Relaxed structures from a DFT study of a free-standing (0001) film of 4 cation layers cut from hexagonal (P-3m1) La2O3; indexed on a 3.9 × 3.9 × 6.1 Å cell, in-plane lattice relaxed, with areas as cut, bare

They can include metastable forms, forms that only their symmetry keeps from distorting, and reference structures, such as a clean host or a free molecule. Many lattices were held, and may come from another functional. Learned potentials proposed many of the starting structures, and made any amorphous part.

A film (4 La and 6 O atoms), relaxed in r2SCAN+rVV10 with the lattice free:
10
Lattice="3.855 -0.0012 0 1.9265 3.3365 0 0 0 24.6" pbc="T T F"
O 1.962 1.115 6.995
La 3.891 2.226 7.649
O 0.035 0.004 9.193
La 1.961 1.116 10.717
O 3.89 2.227 11.408
O 1.961 1.116 13.192
La 3.889 2.227 13.883
O 0.034 0.004 15.408
La 1.96 1.117 16.951
O 3.888 2.228 17.605
